Relaxed structures from a DFT study of interstitial Cl at the basal ⟨a⟩ edge dislocation in Ru (P63/mmc)

They can include metastable forms and reference structures, such as a clean host or a free molecule. Learned potentials proposed many of the starting structures, and made any amorphous part.

The defect in the dipole's cell (ClRu744), relaxed in PBEsol with the first 500 atoms held:
745
Lattice="41.8698 0 0 0.0729 25.5336 2.3305 0 0 9.3219" pbc="T T T"
Ru 9.901 5.577 0.554
Ru 4.471 1.298 0.74
Ru 15.733 1.311 0.733
Ru 7.262 1.406 0.698
Ru 10.095 1.443 0.69
Ru 12.938 1.419 0.696
Ru 4.173 5.471 0.749
Ru 16.022 5.474 0.738
Ru 7.103 5.578 0.681
Ru 13.245 5.621 0.669
Ru 40.768 1.008 0.784
Ru 1.676 1.15 0.764
Ru 18.534 1.159 0.763
Ru 32.416 4.92 0.789
Ru 26.981 4.971 0.786
Ru 35.134 4.976 0.785
Ru 24.264 5.072 0.781
Ru 37.849 5.077 0.781
Ru 21.541 5.201 0.775
Ru 40.57 5.202 0.775
Ru 1.43 5.335 0.768
Ru 18.815 5.339 0.767
Ru 8.628 3.496 1.405
Ru 11.547 3.532 1.365
Ru 0.19 3.17 1.537
Ru 20.036 3.173 1.536
Ru 2.963 3.311 1.514
Ru 17.249 3.324 1.504
Ru 5.788 3.47 1.456
Ru 14.428 3.473 1.461
Ru 31.063 7.032 1.546
Ru 25.691 7.139 1.548
Ru 28.376 7.061 1.546
Ru 33.751 7.065 1.547
Ru 36.436 7.144 1.549
Ru 36.339 11.405 1.531
Ru 23.187 11.537 1.545
Ru 38.963 11.541 1.546
Ru 36.548 2.911 1.566
Ru 22.799 3.031 1.552
Ru 39.3 3.033 1.553
Ru 23.013 7.254 1.551
Ru 39.115 7.257 1.551
Ru 20.35 7.39 1.56
Ru 41.782 7.389 1.557
Ru 2.553 7.53 1.575
Ru 17.712 7.539 1.58
Ru 5.15 7.698 1.622
Ru 15.136 7.723 1.636
Ru 20.576 11.691 1.563
Ru 41.578 11.687 1.561
Ru 2.316 11.837 1.58
Ru 17.971 11.848 1.583
Ru 4.92 11.984 1.602
Ru 15.368 11.998 1.605
Ru 7.533 12.089 1.621
Ru 10.146 12.115 1.636
Ru 12.755 12.094 1.623
Ru 41.43 16 1.55
Ru 2.19 16.139 1.56
Ru 18.112 16.15 1.561
Ru 4.835 16.262 1.568
Ru 7.493 16.35 1.574
Ru 15.468 16.273 1.569
Ru 10.153 16.38 1.577
Ru 12.812 16.356 1.575
Ru 7.663 7.888 1.708
Ru 12.62 7.874 1.74
Ru 10.159 7.818 1.769
Ru 11.422 5.6 2.842
Ru 8.68 5.588 2.918
Ru 8.665 1.425 3.028
Ru 11.523 1.447 3.008
Ru 14.332 1.374 3.049
Ru 5.598 5.536 3.048
Ru 39.378 0.937 3.123
Ru 0.287 1.079 3.105
Ru 19.927 1.083 3.104
Ru 3.072 1.224 3.084
Ru 17.135 1.235 3.081
Ru 5.876 1.366 3.051
Ru 33.775 4.941 3.117
Ru 25.622 5.018 3.114
Ru 36.492 5.023 3.114
Ru 22.904 5.135 3.109
Ru 39.209 5.138 3.109
Ru 0.062 5.268 3.103
Ru 20.179 5.269 3.102
Ru 2.804 5.402 3.094
Ru 17.424 5.408 3.087
Ru 14.637 5.551 3.055
Ru 28.409 9.181 3.082
Ru 31.069 9.156 3.08
Ru 33.728 9.185 3.083
Ru 25.753 9.265 3.088
Ru 36.386 9.271 3.089
Ru 23.11 9.389 3.096
Ru 39.031 9.393 3.096
Ru 20.483 9.535 3.108
Ru 41.662 9.532 3.106
Ru 2.405 9.682 3.123
Ru 17.877 9.694 3.126
Ru 38.906 13.695 3.076
Ru 20.646 13.848 3.094
Ru 41.514 13.845 3.095
Ru 2.259 13.991 3.11
Ru 18.035 14.002 3.112
Ru 4.883 14.128 3.126
Ru 15.413 14.139 3.127
Ru 7.516 14.218 3.138
Ru 12.781 14.225 3.141
Ru 10.149 14.255 3.145
Ru 41.309 18.143 3.099
Ru 2.106 18.274 3.105
Ru 18.208 18.285 3.106
Ru 4.784 18.389 3.108
Ru 15.529 18.399 3.109
Ru 7.47 18.469 3.11
Ru 10.157 18.503 3.111
Ru 12.845 18.476 3.11
Ru 41.029 22.362 3.119
Ru 1.918 22.499 3.104
Ru 18.419 22.509 3.104
Ru 4.67 22.621 3.091
Ru 15.664 22.633 3.09
Ru 7.418 22.709 3.08
Ru 10.166 22.745 3.076
Ru 12.916 22.717 3.08
Ru 4.992 9.849 3.151
Ru 15.295 9.866 3.158
Ru 7.577 9.971 3.202
Ru 10.145 9.992 3.228
Ru 12.716 9.982 3.209
Ru 10.095 3.496 3.707
Ru 12.965 3.523 3.729
Ru 4.374 3.387 3.818
Ru 15.847 3.402 3.819
Ru 7.219 3.535 3.766
Ru 6.004 24.78 3.836
Ru 14.339 24.794 3.835
Ru 8.776 24.852 3.818
Ru 11.563 24.857 3.816
Ru 37.924 2.969 3.89
Ru 21.42 3.101 3.875
Ru 40.679 3.101 3.876
Ru 1.574 3.241 3.858
Ru 18.645 3.248 3.851
Ru 29.719 7.038 3.877
Ru 32.407 7.041 3.877
Ru 27.032 7.095 3.877
Ru 35.094 7.098 3.878
Ru 24.351 7.192 3.88
Ru 37.776 7.198 3.88
Ru 21.679 7.32 3.885
Ru 40.451 7.322 3.884
Ru 1.236 7.458 3.894
Ru 19.028 7.463 3.896
Ru 3.858 7.61 3.922
Ru 16.419 7.627 3.931
Ru 37.652 11.47 3.869
Ru 21.881 11.614 3.884
Ru 40.271 11.614 3.884
Ru 1.012 11.762 3.901
Ru 19.273 11.769 3.903
Ru 3.618 11.914 3.922
Ru 16.671 11.926 3.925
Ru 6.225 12.043 3.942
Ru 14.065 12.057 3.946
Ru 40.121 15.926 3.873
Ru 0.873 16.07 3.886
Ru 19.427 16.079 3.886
Ru 3.511 16.205 3.895
Ru 16.792 16.215 3.895
Ru 6.163 16.311 3.901
Ru 14.141 16.321 3.902
Ru 8.823 16.374 3.906
Ru 11.482 16.376 3.906
Ru 0.649 20.329 3.881
Ru 3.369 20.455 3.876
Ru 16.955 20.466 3.876
Ru 6.086 20.557 3.871
Ru 8.803 20.618 3.868
Ru 11.521 20.618 3.868
Ru 14.239 20.567 3.871
Ru 39.541 24.381 3.892
Ru 0.451 24.524 3.873
Ru 19.899 24.53 3.872
Ru 3.228 24.663 3.855
Ru 17.116 24.674 3.852
Ru 6.408 7.809 3.983
Ru 13.884 7.835 4.021
Ru 8.841 12.116 3.961
Ru 11.449 12.112 3.962
Ru 8.9 7.882 4.086
Ru 11.399 7.853 4.086
Ru 10.269 5.571 5.209
Ru 13.051 5.58 5.301
Ru 40.768 1.008 5.445
Ru 1.677 1.151 5.426
Ru 18.533 1.158 5.423
Ru 4.471 1.296 5.399
Ru 15.732 1.314 5.398
Ru 7.263 1.408 5.362
Ru 10.099 1.441 5.35
Ru 12.938 1.415 5.354
Ru 32.417 4.917 5.449
Ru 26.981 4.971 5.446
Ru 35.133 4.976 5.447
Ru 24.264 5.072 5.442
Ru 37.85 5.078 5.442
Ru 21.542 5.2 5.436
Ru 40.57 5.203 5.437
Ru 1.424 5.335 5.429
Ru 18.805 5.34 5.428
Ru 4.2 5.466 5.408
Ru 16.055 5.485 5.403
Ru 6.974 5.611 5.356
Ru 27.08 9.217 5.416
Ru 29.738 9.161 5.411
Ru 32.398 9.161 5.412
Ru 35.058 9.222 5.416
Ru 24.429 9.324 5.422
Ru 37.711 9.328 5.423
Ru 21.794 9.461 5.431
Ru 40.349 9.462 5.431
Ru 1.101 9.605 5.444
Ru 19.177 9.613 5.447
Ru 40.21 13.77 5.416
Ru 0.951 13.918 5.433
Ru 19.341 13.926 5.434
Ru 3.57 14.062 5.449
Ru 0.77 18.21 5.434
Ru 3.444 18.335 5.437
Ru 16.87 18.346 5.438
Ru 6.126 18.435 5.439
Ru 14.188 18.442 5.44
Ru 8.813 18.493 5.441
Ru 11.502 18.498 5.441
Ru 0.54 22.431 5.442
Ru 3.295 22.563 5.428
Ru 17.041 22.574 5.428
Ru 6.044 22.671 5.416
Ru 8.793 22.734 5.408
Ru 11.54 22.739 5.406
Ru 14.29 22.681 5.415
Ru 3.703 9.761 5.466
Ru 16.585 9.782 5.469
Ru 6.28 9.925 5.505
Ru 14.003 9.938 5.516
Ru 16.725 14.076 5.45
Ru 6.198 14.183 5.463
Ru 8.833 14.246 5.474
Ru 14.098 14.19 5.466
Ru 11.465 14.251 5.474
Ru 8.864 9.995 5.552
Ru 11.425 9.997 5.553
Ru 8.654 3.524 6.037
Ru 5.778 3.46 6.131
Ru 11.563 3.492 6.06
Ru 14.411 3.491 6.104
Ru 10.173 24.868 6.145
Ru 36.549 2.911 6.227
Ru 22.8 3.03 6.213
Ru 39.301 3.033 6.214
Ru 0.189 3.17 6.199
Ru 20.034 3.174 6.195
Ru 2.968 3.313 6.171
Ru 17.253 3.323 6.17
Ru 31.063 7.032 6.207
Ru 25.691 7.139 6.209
Ru 28.375 7.061 6.207
Ru 33.75 7.065 6.208
Ru 36.436 7.144 6.209
Ru 23.013 7.254 6.212
Ru 39.115 7.258 6.212
Ru 20.35 7.39 6.219
Ru 41.782 7.389 6.219
Ru 2.556 7.528 6.234
Ru 17.717 7.541 6.242
Ru 36.338 11.404 6.192
Ru 23.187 11.538 6.206
Ru 38.963 11.541 6.207
Ru 20.576 11.691 6.224
Ru 41.578 11.687 6.222
Ru 2.316 11.837 6.241
Ru 17.971 11.849 6.244
Ru 41.43 15.999 6.211
Ru 2.19 16.139 6.221
Ru 18.112 16.15 6.222
Ru 4.835 16.262 6.229
Ru 7.493 16.349 6.235
Ru 15.468 16.273 6.23
Ru 10.152 16.38 6.238
Ru 12.812 16.356 6.235
Ru 41.158 20.264 6.215
Ru 2.01 20.394 6.209
Ru 18.316 20.404 6.209
Ru 4.727 20.509 6.204
Ru 15.597 20.52 6.204
Ru 7.445 20.594 6.2
Ru 10.162 20.626 6.198
Ru 12.879 20.6 6.2
Ru 40.931 24.453 6.213
Ru 1.84 24.595 6.194
Ru 18.507 24.604 6.193
Ru 4.617 24.726 6.174
Ru 15.727 24.736 6.174
Ru 7.388 24.823 6.159
Ru 12.949 24.831 6.153
Ru 5.148 7.696 6.282
Ru 15.139 7.734 6.302
Ru 4.92 11.984 6.263
Ru 15.369 11.998 6.266
Ru 7.533 12.088 6.28
Ru 10.145 12.115 6.297
Ru 12.755 12.094 6.286
Ru 10.139 7.82 6.431
Ru 7.669 7.877 6.381
Ru 12.633 7.89 6.387
Ru 8.727 5.606 7.514
Ru 11.46 5.591 7.553
Ru 3.073 1.223 7.745
Ru 17.135 1.237 7.741
Ru 5.872 1.363 7.715
Ru 8.673 1.441 7.674
Ru 11.529 1.432 7.689
Ru 14.325 1.382 7.705
Ru 5.578 5.539 7.727
Ru 14.614 5.551 7.693
Ru 28.409 9.181 7.743
Ru 31.068 9.156 7.74
Ru 33.728 9.184 7.744
Ru 25.753 9.266 7.749
Ru 38.906 13.695 7.737
Ru 7.418 22.709 7.742
Ru 10.167 22.744 7.737
Ru 12.915 22.716 7.74
Ru 39.378 0.937 7.785
Ru 0.286 1.079 7.766
Ru 19.926 1.083 7.765
Ru 33.775 4.941 7.779
Ru 25.622 5.018 7.775
Ru 36.492 5.023 7.775
Ru 22.904 5.135 7.77
Ru 39.209 5.138 7.77
Ru 0.06 5.268 7.764
Ru 20.178 5.269 7.763
Ru 2.807 5.401 7.752
Ru 17.427 5.41 7.752
Ru 36.386 9.271 7.75
Ru 23.109 9.389 7.757
Ru 39.031 9.393 7.757
Ru 20.483 9.535 7.768
Ru 41.662 9.532 7.768
Ru 2.405 9.682 7.783
Ru 17.878 9.694 7.788
Ru 4.992 9.846 7.812
Ru 15.296 9.871 7.82
Ru 20.646 13.849 7.755
Ru 41.515 13.844 7.756
Ru 2.259 13.991 7.771
Ru 18.035 14.002 7.772
Ru 4.883 14.127 7.786
Ru 15.413 14.14 7.789
Ru 7.516 14.219 7.8
Ru 12.781 14.225 7.801
Ru 10.149 14.255 7.806
Ru 41.309 18.143 7.761
Ru 2.105 18.275 7.767
Ru 18.207 18.285 7.767
Ru 4.785 18.389 7.769
Ru 15.53 18.399 7.77
Ru 7.469 18.47 7.771
Ru 10.158 18.503 7.772
Ru 12.845 18.476 7.771
Ru 41.028 22.362 7.781
Ru 1.919 22.499 7.765
Ru 18.419 22.508 7.765
Ru 4.671 22.622 7.751
Ru 15.664 22.633 7.752
Ru 7.572 9.978 7.861
Ru 10.147 9.992 7.889
Ru 12.711 9.979 7.872
Ru 7.233 3.523 8.403
Ru 10.09 3.501 8.373
Ru 12.978 3.547 8.415
Ru 21.419 3.101 8.536
Ru 40.678 3.101 8.538
Ru 1.576 3.241 8.517
Ru 18.647 3.249 8.515
Ru 4.365 3.387 8.488
Ru 15.836 3.402 8.469
Ru 29.719 7.039 8.538
Ru 32.407 7.04 8.538
Ru 27.032 7.094 8.539
Ru 35.094 7.1 8.539
Ru 24.351 7.193 8.541
Ru 37.776 7.197 8.541
Ru 21.679 7.32 8.545
Ru 40.451 7.322 8.545
Ru 37.652 11.469 8.53
Ru 21.881 11.613 8.545
Ru 40.271 11.614 8.545
Ru 40.12 15.926 8.534
Ru 0.873 16.071 8.547
Ru 19.428 16.078 8.547
Ru 0.649 20.33 8.542
Ru 3.37 20.455 8.537
Ru 16.956 20.466 8.537
Ru 6.086 20.557 8.532
Ru 8.803 20.615 8.529
Ru 11.521 20.622 8.529
Ru 14.238 20.566 8.532
Ru 0.45 24.524 8.534
Ru 19.899 24.531 8.533
Ru 3.229 24.663 8.515
Ru 17.116 24.675 8.513
Ru 6.003 24.781 8.498
Ru 8.778 24.85 8.479
Ru 14.338 24.793 8.495
Ru 11.565 24.858 8.479
Ru 37.923 2.969 8.551
Ru 1.237 7.458 8.554
Ru 19.03 7.463 8.559
Ru 3.858 7.607 8.583
Ru 16.42 7.631 8.595
Ru 1.012 11.762 8.562
Ru 19.273 11.769 8.564
Ru 3.618 11.912 8.583
Ru 16.671 11.928 8.587
Ru 6.224 12.047 8.604
Ru 8.841 12.112 8.62
Ru 11.449 12.118 8.625
Ru 14.064 12.053 8.607
Ru 3.511 16.204 8.556
Ru 16.792 16.216 8.557
Ru 6.163 16.312 8.562
Ru 14.141 16.32 8.564
Ru 8.823 16.373 8.567
Ru 11.483 16.377 8.567
Ru 39.541 24.382 8.554
Ru 6.411 7.811 8.66
Ru 13.888 7.837 8.66
Ru 8.905 7.877 8.739
Ru 11.405 7.865 8.753
Ru 27.08 9.218 10.076
Ru 29.738 9.159 10.072
Ru 32.398 9.162 10.073
Ru 35.058 9.221 10.077
Ru 24.429 9.323 10.083
Ru 37.71 9.328 10.084
Ru 21.794 9.461 10.093
Ru 40.349 9.461 10.092
Ru 1.102 9.605 10.105
Ru 19.177 9.613 10.107
Ru 3.701 9.763 10.126
Ru 16.581 9.779 10.133
Ru 40.21 13.77 10.077
Ru 0.951 13.918 10.094
Ru 19.341 13.926 10.095
Ru 3.57 14.063 10.11
Ru 16.725 14.075 10.112
Ru 6.198 14.181 10.124
Ru 8.833 14.248 10.134
Ru 11.465 14.249 10.136
Ru 14.098 14.192 10.126
Ru 0.77 18.21 10.094
Ru 3.444 18.335 10.098
Ru 16.87 18.346 10.099
Ru 6.126 18.434 10.101
Ru 14.188 18.444 10.101
Ru 8.813 18.495 10.102
Ru 11.502 18.497 10.102
Ru 0.54 22.431 10.102
Ru 3.295 22.563 10.089
Ru 17.041 22.575 10.089
Ru 6.044 22.671 10.077
Ru 8.793 22.735 10.068
Ru 11.541 22.739 10.069
Ru 14.289 22.68 10.076
Ru 6.283 9.923 10.167
Ru 14.004 9.938 10.177
Ru 8.863 10.001 10.21
Ru 11.424 9.991 10.218
Ru 4.617 24.724 10.837
Ru 15.725 24.739 10.833
Ru 7.392 24.823 10.816
Ru 12.953 24.833 10.817
Ru 10.167 24.869 10.807
Ru 41.159 20.264 10.876
Ru 2.01 20.394 10.87
Ru 18.316 20.404 10.87
Ru 4.728 20.509 10.865
Ru 15.597 20.52 10.865
Ru 7.445 20.593 10.861
Ru 10.162 20.626 10.859
Ru 12.88 20.6 10.861
Ru 40.932 24.453 10.874
Ru 1.84 24.595 10.855
Ru 18.506 24.604 10.854
Ru 29.675 0.621 0.798
Ru 26.879 0.733 0.79
Ru 32.441 0.658 0.801
Ru 35.23 0.765 0.8
Ru 24.094 0.873 0.789
Ru 38.003 0.883 0.794
Ru 21.313 1.015 0.778
Ru 29.7 4.905 0.78
Ru 28.433 11.299 1.532
Ru 31.071 11.268 1.53
Ru 33.71 11.314 1.531
Ru 25.802 11.396 1.539
Ru 28.478 15.528 1.509
Ru 31.066 15.484 1.506
Ru 33.64 15.565 1.525
Ru 25.909 15.672 1.538
Ru 36.218 15.709 1.539
Ru 23.331 15.845 1.547
Ru 38.813 15.853 1.544
Ru 28.314 2.797 1.561
Ru 31.051 2.764 1.565
Ru 33.796 2.821 1.563
Ru 25.561 2.904 1.554
Ru 20.73 16.002 1.554
Ru 29.765 19.784 2.283
Ru 28.561 17.622 3.007
Ru 31.003 17.59 3.004
Ru 33.509 17.696 3.036
Ru 31.052 0.628 3.134
Ru 28.282 0.665 3.13
Ru 33.833 0.708 3.133
Ru 25.486 0.807 3.122
Ru 36.618 0.823 3.129
Ru 22.703 0.944 3.115
Ru 28.344 4.926 3.112
Ru 31.056 4.901 3.113
Ru 28.45 13.424 3.067
Ru 31.073 13.394 3.067
Ru 33.69 13.439 3.066
Ru 25.844 13.536 3.072
Ru 36.296 13.559 3.072
Ru 23.246 13.689 3.082
Ru 26.06 17.83 3.066
Ru 36.058 17.871 3.079
Ru 23.481 18.001 3.088
Ru 38.669 18.002 3.093
Ru 20.856 18.148 3.099
Ru 26.689 22.072 3.132
Ru 35.541 22.115 3.135
Ru 23.917 22.232 3.122
Ru 38.299 22.233 3.123
Ru 21.158 22.372 3.109
Ru 32.743 21.977 3.162
Ru 29.687 22.01 3.319
Ru 29.771 15.495 3.831
Ru 32.361 15.494 3.85
Ru 26.938 2.846 3.89
Ru 29.683 2.773 3.897
Ru 32.423 2.784 3.896
Ru 35.173 2.865 3.891
Ru 24.179 2.968 3.882
Ru 27.117 11.337 3.865
Ru 29.752 11.274 3.858
Ru 32.391 11.277 3.86
Ru 35.026 11.355 3.864
Ru 24.492 11.462 3.874
Ru 27.187 15.577 3.866
Ru 34.928 15.636 3.863
Ru 24.623 15.762 3.87
Ru 37.513 15.78 3.871
Ru 22.034 15.925 3.88
Ru 27.783 19.901 3.933
Ru 34.397 19.955 3.914
Ru 25.077 20.061 3.894
Ru 37.125 20.072 3.897
Ru 22.359 20.203 3.884
Ru 39.821 20.193 3.888
Ru 19.659 20.338 3.881
Ru 31.185 24.006 3.938
Ru 28.257 24.095 3.903
Ru 33.99 24.143 3.896
Ru 25.458 24.247 3.886
Ru 36.789 24.267 3.893
Ru 22.664 24.392 3.878
Ru 31.68 19.806 4.036
Ru 29.845 17.597 5.313
Ru 24.094 0.876 5.449
Ru 21.313 1.016 5.44
Ru 29.7 4.904 5.444
Ru 29.762 13.391 5.397
Ru 32.383 13.401 5.399
Ru 27.149 13.464 5.403
Ru 34.994 13.494 5.4
Ru 24.547 13.612 5.408
Ru 37.597 13.627 5.407
Ru 21.947 13.769 5.42
Ru 32.275 17.616 5.357
Ru 27.328 17.734 5.378
Ru 34.788 17.789 5.395
Ru 24.782 17.921 5.406
Ru 37.363 17.936 5.419
Ru 22.171 18.075 5.424
Ru 39.988 18.067 5.427
Ru 19.53 18.215 5.433
Ru 22.533 22.304 5.444
Ru 39.673 22.298 5.447
Ru 19.783 22.442 5.437
Ru 29.668 0.62 5.46
Ru 26.885 0.733 5.463
Ru 32.443 0.652 5.462
Ru 35.229 0.766 5.46
Ru 38.005 0.884 5.456
Ru 28.108 22.014 5.488
Ru 34.147 22.062 5.466
Ru 25.306 22.164 5.457
Ru 36.924 22.174 5.459
Ru 31.231 21.866 5.562
Ru 28.313 2.795 6.224
Ru 31.052 2.764 6.226
Ru 33.795 2.818 6.223
Ru 25.56 2.903 6.217
Ru 28.433 11.298 6.192
Ru 31.072 11.271 6.188
Ru 33.71 11.31 6.193
Ru 25.802 11.395 6.2
Ru 28.487 15.543 6.166
Ru 31.068 15.491 6.162
Ru 33.645 15.565 6.192
Ru 25.917 15.681 6.195
Ru 36.217 15.71 6.198
Ru 23.333 15.846 6.206
Ru 38.814 15.852 6.204
Ru 20.732 16.001 6.214
Ru 29.196 19.816 6.226
Ru 26.458 20.006 6.23
Ru 35.759 20.019 6.233
Ru 23.708 20.133 6.217
Ru 38.478 20.133 6.221
Ru 21.011 20.271 6.211
Ru 29.718 24.029 6.233
Ru 32.569 24.065 6.23
Ru 26.857 24.179 6.224
Ru 35.395 24.21 6.226
Ru 24.057 24.323 6.213
Ru 38.173 24.327 6.223
Ru 21.278 24.464 6.206
Ru 33.082 19.895 6.263
Ru 30.988 17.577 7.633
Ru 28.452 13.423 7.726
Ru 31.073 13.384 7.725
Ru 33.689 13.445 7.729
Ru 25.843 13.534 7.73
Ru 36.295 13.559 7.732
Ru 23.247 13.69 7.743
Ru 28.575 17.606 7.686
Ru 33.506 17.742 7.71
Ru 26.055 17.844 7.712
Ru 36.061 17.866 7.739
Ru 23.477 18 7.748
Ru 31.05 0.612 7.793
Ru 28.288 0.655 7.793
Ru 33.836 0.709 7.798
Ru 25.49 0.802 7.787
Ru 36.616 0.822 7.791
Ru 22.705 0.944 7.777
Ru 28.345 4.927 7.773
Ru 31.055 4.898 7.774
Ru 38.671 18.001 7.754
Ru 20.854 18.146 7.759
Ru 29.626 21.919 7.816
Ru 32.801 21.999 7.8
Ru 26.676 22.108 7.793
Ru 35.547 22.125 7.8
Ru 23.908 22.234 7.781
Ru 38.305 22.235 7.782
Ru 21.155 22.374 7.771
Ru 26.941 2.847 8.548
Ru 24.181 2.967 8.544
Ru 27.116 11.335 8.524
Ru 29.752 11.273 8.52
Ru 32.392 11.278 8.519
Ru 35.026 11.354 8.525
Ru 24.491 11.462 8.534
Ru 29.775 15.485 8.502
Ru 32.351 15.516 8.499
Ru 27.193 15.579 8.51
Ru 34.924 15.639 8.523
Ru 24.625 15.763 8.532
Ru 37.512 15.78 8.532
Ru 22.035 15.924 8.541
Ru 31.833 19.757 8.517
Ru 27.683 19.863 8.495
Ru 22.349 20.202 8.544
Ru 19.659 20.337 8.542
Ru 22.666 24.393 8.54
Ru 29.685 2.763 8.556
Ru 32.42 2.788 8.556
Ru 35.173 2.866 8.553
Ru 34.456 19.953 8.591
Ru 25.055 20.061 8.551
Ru 37.142 20.071 8.555
Ru 39.824 20.192 8.55
Ru 31.157 24.011 8.562
Ru 28.286 24.066 8.563
Ru 34.004 24.151 8.566
Ru 25.448 24.251 8.553
Ru 36.791 24.268 8.555
Cl 29.773 20.127 9.406
Ru 29.794 17.566 10.037
Ru 32.271 17.603 10.027
Ru 27.306 17.701 10.018
Ru 29.761 13.385 10.059
Ru 32.382 13.399 10.054
Ru 27.145 13.463 10.058
Ru 34.994 13.492 10.06
Ru 24.544 13.608 10.068
Ru 37.597 13.627 10.068
Ru 21.946 13.768 10.081
Ru 34.786 17.78 10.06
Ru 24.766 17.911 10.068
Ru 37.364 17.934 10.082
Ru 22.169 18.076 10.088
Ru 39.989 18.067 10.089
Ru 19.53 18.215 10.094
Ru 34.124 22.052 10.141
Ru 25.317 22.155 10.117
Ru 36.932 22.173 10.117
Ru 22.53 22.302 10.106
Ru 39.671 22.298 10.11
Ru 19.784 22.443 10.098
Ru 31.366 21.897 10.187
Ru 28.072 21.97 10.183
Ru 33.033 19.873 10.943
Ru 26.401 19.954 10.903
Ru 35.751 20.02 10.892
Ru 23.733 20.137 10.872
Ru 38.473 20.132 10.884
Ru 21.008 20.271 10.874
Ru 29.733 23.976 10.907
Ru 32.575 24.076 10.892
Ru 26.869 24.156 10.883
Ru 35.394 24.203 10.888
Ru 24.06 24.318 10.875
Ru 38.172 24.327 10.885
Ru 21.278 24.463 10.867
